Relaxed surfaces of YPdIn2 (Cmcm)

Miller indices refer to the conventional cell with roughly a = 4.4 Å, b = 10.6 Å, c = 7.4 Å. A slab's termination, or an adsorbate's site, needn't be the most stable one. Unless it was free, the lattice is the bulk crystal's, which may come from another functional.

A (010) slab (12 In, 6 Pd and 6 Y atoms), relaxed in r2SCAN:
24
Lattice="4.4905 0 0 0 7.3962 0 0 0 29.6383" pbc="T T F"
Y 0 5.547 7.964
In 2.245 0.381 8.259
In 2.245 3.318 8.259
Pd 0 1.849 9.069
Pd 2.245 5.547 10.058
In 0 4.026 10.738
In 0 7.068 10.738
Y 2.245 1.849 11.411
Y 2.245 5.547 12.954
In 0 0.363 13.624
In 0 3.335 13.624
Pd 2.245 1.849 14.394
Pd 0 5.547 15.244
In 2.245 4.061 16.014
In 2.245 7.033 16.014
Y 0 1.849 16.684
Y 0 5.547 18.228
In 2.245 0.328 18.9
In 2.245 3.37 18.9
Pd 0 1.849 19.58
Pd 2.245 5.547 20.569
In 0 4.079 21.379
In 0 7.016 21.379
Y 2.245 1.849 21.674

A (010) slab (12 In, 6 Pd and 6 Y atoms), relaxed in r2SCAN:
24
Lattice="4.4905 0 0 0 7.3962 0 0 0 30.3154" pbc="T T F"
Pd 0 5.547 7.993
In 2.245 3.994 8.248
In 2.245 7.101 8.248
Y 0 1.849 9.142
Y 0 5.547 10.652
In 2.245 0.369 11.291
In 2.245 3.329 11.291
Pd 0 1.849 12.087
Pd 2.245 5.547 12.971
In 0 4.056 13.701
In 0 7.038 13.701
Y 2.245 1.849 14.364
Y 2.245 5.547 15.951
In 0 0.358 16.615
In 0 3.34 16.615
Pd 2.245 1.849 17.344
Pd 0 5.547 18.229
In 2.245 4.067 19.024
In 2.245 7.027 19.024
Y 0 1.849 19.663
Y 0 5.547 21.174
In 2.245 0.295 22.067
In 2.245 3.403 22.067
Pd 0 1.849 22.322

A (130) slab (16 In, 8 Pd and 8 Y atoms), relaxed in r2SCAN:
32
Lattice="7.3962 0 0 0 8.5718 0 0 0 25.719" pbc="T T F"
Pd 5.547 7.228 8.079
In 3.958 0.874 8.424
In 7.136 0.874 8.424
Y 5.547 3.899 8.353
In 0.446 6.081 8.759
In 3.252 6.081 8.759
Y 1.849 3.067 9.388
Pd 1.849 8.31 9.779
Pd 5.547 2.177 10.566
Y 5.547 7.505 10.79
In 4.037 4.424 11.265
In 7.058 4.424 11.265
In 0.369 1.12 11.705
In 3.329 1.12 11.705
Y 1.849 6.58 12.074
Pd 1.849 3.33 12.526
Pd 5.547 5.742 13.193
Y 5.547 2.491 13.645
In 4.067 7.951 14.014
In 7.027 7.951 14.014
In 0.339 4.647 14.454
In 3.36 4.647 14.454
Y 1.849 1.566 14.929
Pd 1.849 6.894 15.153
Pd 5.547 0.762 15.94
Y 5.547 6.005 16.331
In 4.145 2.99 16.96
In 6.95 2.99 16.96
In 0.26 8.197 17.295
In 3.438 8.197 17.295
Y 1.849 5.172 17.366
Pd 1.849 1.844 17.64

A (112) slab (16 In, 8 Pd and 8 Y atoms), relaxed in r2SCAN:
32
Lattice="5.7573 0 0 -2.2549 11.0948 0 0 0 24.8673" pbc="T T F"
In 3.436 1.068 7.56
In -0.477 7.147 7.983
Pd -0.123 9.851 8.044
Y -0.69 3.909 8.213
In 2.281 5.66 8.201
Y 2.555 8.976 8.523
In 0.474 0.784 8.848
Pd 2.106 3.046 8.91
Pd 3.649 6.726 10.403
In -0.519 8.969 10.536
Y 3.267 0.753 10.813
In 3.563 4.016 11.004
Y 0.714 5.881 11.132
In 0.497 2.686 11.172
Pd -1.969 11.034 11.604
In 2.218 8.701 11.739
In 3.54 6.09 13.128
Pd 1.969 3.758 13.264
In 1.758 1.011 13.696
Y -0.714 8.91 13.735
In 2.194 10.775 13.863
Y 4.746 2.944 14.054
In 0.519 5.823 14.332
Pd 2.108 8.066 14.464
Pd 0.149 0.651 15.958
In 1.781 2.913 16.019
Y 3.202 5.816 16.344
In 3.477 9.132 16.667
Y 0.69 10.883 16.654
Pd 0.123 4.941 16.823
In 0.477 7.645 16.885
In 4.576 2.629 17.307

A (021) slab (12 In, 6 Pd and 6 Y atoms), relaxed in r2SCAN:
24
Lattice="4.4905 0 0 2.2452 9.0999 0 0 0 27.3451" pbc="T T F"
Y 4.487 1.522 7.976
In 4.486 8.363 8.115
In 2.24 3.975 8.471
Pd 2.24 6.872 8.703
In 4.486 5.801 9.834
Pd 4.487 3.106 10.236
In 2.241 1.419 10.41
Y 2.243 8.279 11.065
Y 2.243 4.388 11.896
In 4.491 2.093 12.774
In 4.489 6.835 12.831
Pd 2.246 0.469 13.025
Pd 2.244 6.039 14.32
In 2.247 8.773 14.514
In 4.49 4.415 14.572
Y 2.247 2.12 15.449
Y 4.493 7.33 16.28
In 2.249 5.089 16.935
Pd 4.494 3.402 17.109
In 4.495 0.707 17.512
Pd 4.496 8.736 18.642
In 2.25 2.533 18.874
In 2.25 7.246 19.231
Y 4.494 4.986 19.369

A (170) slab (32 In, 16 Pd and 16 Y atoms), relaxed in r2SCAN:
64
Lattice="7.3962 0 0 0 16.5867 0 0 0 26.9068" pbc="T T F"
In 3.972 14.41 7.72
In 7.122 14.41 7.72
Y 1.849 0.122 8.112
Pd 5.547 12.203 8.076
In 4.083 2.133 9.07
In 7.011 2.133 9.07
In 0.462 11.358 9.083
In 3.236 11.358 9.083
Pd 5.547 16.338 9.164
Y 5.547 9.253 9.332
Y 1.849 4.315 9.44
Pd 1.849 13.794 9.351
In 4.068 6.372 10.4
In 7.026 6.372 10.4
Pd 5.547 3.998 10.541
Y 1.849 8.679 10.646
Y 5.547 13.331 10.554
In 0.329 15.732 10.704
In 3.369 15.732 10.704
Pd 1.849 1.522 10.761
Y 5.547 1.086 12.032
Pd 5.547 8.235 11.97
In 4.039 10.608 11.98
In 7.055 10.608 11.98
Y 1.849 12.942 12.046
In 0.333 3.468 12.102
In 3.365 3.468 12.102
Pd 1.849 5.824 12.072
Y 5.547 5.397 13.445
Pd 5.547 12.496 13.381
In 4.059 14.85 13.428
In 7.035 14.85 13.428
Y 1.849 0.59 13.462
In 0.361 7.724 13.479
In 3.337 7.724 13.479
Pd 1.849 10.077 13.526
Pd 5.547 0.163 14.834
In 4.031 2.519 14.804
In 7.063 2.519 14.804
Y 1.849 4.901 14.875
Y 5.547 9.631 14.861
In 0.341 11.966 14.927
In 3.357 11.966 14.927
Pd 1.849 14.338 14.937
Pd 5.547 4.465 16.146
In 4.027 6.842 16.203
In 7.067 6.842 16.203
Y 5.547 13.895 16.26
Pd 1.849 1.989 16.366
Y 1.849 9.243 16.353
In 0.37 16.202 16.507
In 3.328 16.202 16.507
Y 5.547 1.672 17.466
Pd 5.547 8.78 17.556
Y 1.849 13.321 17.575
Pd 1.849 6.235 17.743
In 0.385 3.854 17.837
In 3.313 3.854 17.837
In 4.161 11.216 17.824
In 6.934 11.216 17.824
Y 5.547 5.865 18.795
Pd 1.849 10.371 18.831
In 0.274 8.163 19.187
In 3.424 8.163 19.187

A (041) slab (20 In, 10 Pd and 10 Y atoms), relaxed in r2SCAN:
40
Lattice="4.4905 0 0 2.2452 15.7136 0 0 0 27.2757" pbc="T T F"
In 2.246 14.491 7.83
In 2.246 2.871 8.327
Pd 4.491 1.415 8.632
In 2.245 11.5 8.623
Y 4.491 4.988 8.736
Y 4.491 9.252 9.028
Pd 4.49 13.105 9.002
In 2.246 0.099 9.555
In 2.245 7.182 9.904
Pd 2.245 9.846 10.974
In 2.246 4.427 11.128
Y 2.246 13.876 11.085
In 4.491 11.529 11.227
Y 4.491 2.116 11.284
Pd 4.491 6.102 11.345
In 4.49 8.684 12.176
In 2.246 0.267 12.632
Pd 2.245 2.893 13.434
Y 2.245 6.847 13.5
In 4.49 4.535 13.594
In 4.491 13.159 13.681
Y 2.246 10.847 13.776
Pd 2.246 14.801 13.842
In 4.49 1.713 14.644
In 4.491 9.01 15.099
Pd 4.49 11.592 15.931
In 4.49 6.165 16.049
Y 4.49 15.578 15.992
In 2.245 13.267 16.148
Y 2.244 3.818 16.191
Pd 2.245 7.848 16.302
In 2.245 10.512 17.372
In 4.49 1.881 17.721
Y 4.49 8.443 18.248
Pd 4.491 4.589 18.274
Y 4.49 12.706 18.54
Pd 2.245 0.565 18.644
In 2.245 6.194 18.653
In 2.245 14.823 18.949
In 2.245 3.203 19.445
